Crystal record: Pb2ScO3F (P4/nmm)

Pb2ScO3F was built from Sr2ScO3F (P4/nmm; itself a constructed crystal) by replacing Sr by Pb.

Method
Structure relaxed by HSE06 in the program VASP. Also run on that structure: G0W0@r2SCAN (VASP). Relaxed separately: r2SCAN (VASP).

Computing times, on virtual CPUs of a shared Intel Xeon server
Method | k-points | One run
HSE06 (VASP) | 3×3×1 | 5 min on 6 CPUs
r2SCAN (VASP) | 7×7×2 | 5.8 min on 4 CPUs
LAK (VASP) | 7×7×2 | 14 min on 4 CPUs
MS-PBEl (VASP) | 7×7×2 | 3.8 min on 12 CPUs
DD-r2SCANH (VASP) | 4×4×1 | 6.8 min on 16 CPUs
G0W0@r2SCAN (VASP) | 4×4×2 | 28 min on 16 CPUs
One run is the wall time to compute the 14-atom cell from scratch, at fixed geometry with those k-points, plus any analysis of its bands, orbitals and charges, which differs between methods. One run of DD-r2SCANH (VASP) leaves out the run for its permittivity. Semilocal runs correct the energies, forces and stresses of HSE06 (VASP) for a coarse k-mesh, and a single run's time leaves them out.

A machine-learned potential finds that this structure, once disturbed, distorts and gains at least 34 meV per atom. The G0W0@r2SCAN gap is rough, as its basis and k-mesh aren't fully converged. Spin-orbit coupling is left out of the properties listed below, though the crystal holds Pb. The HSE06 k-mesh is coarse, which can put its gap about 0.1 eV off.

Structure
The crystal is tetragonal (P4/nmm). Its primitive cell in extended XYZ format, in Å:
14
Lattice="4.0927 0 0 0 4.0927 0 0 0 13.0887" pbc="T T T"
O 2.046 0 12.043
O 0 2.046 1.046
O 0 0 3.377
O 2.046 2.046 9.712
O 2.046 2.046 3.377
O 0 0 9.712
F 2.046 0 7.758
F 0 2.046 5.33
Sc 2.046 0 9.945
Sc 0 2.046 3.144
Pb 2.046 0 1.236
Pb 0 2.046 11.853
Pb 2.046 0 4.84
Pb 0 2.046 8.248

Sc has 1 F at 2.19 and 5 O at 2.06 to 2.10 Å.

Stability
At 0 K, PBEsol in the program VASP finds it unstable, with imaginary vibration at the zone centre (down to 110i cm⁻¹).

Properties
Method | Band gap (eV) | Formation energy (eV/atom) | Volume per atom (Å³) | Harmonic-mean electron mass (m_e)
HSE06 | 3.12 | −2.236 | 15.66 | n/a
G0W0@r2SCAN | 2.78 | n/a | n/a | n/a
r2SCAN | 2.49 | −2.405 | 15.58 | 0.475

In HSE06 the gap is nearly direct.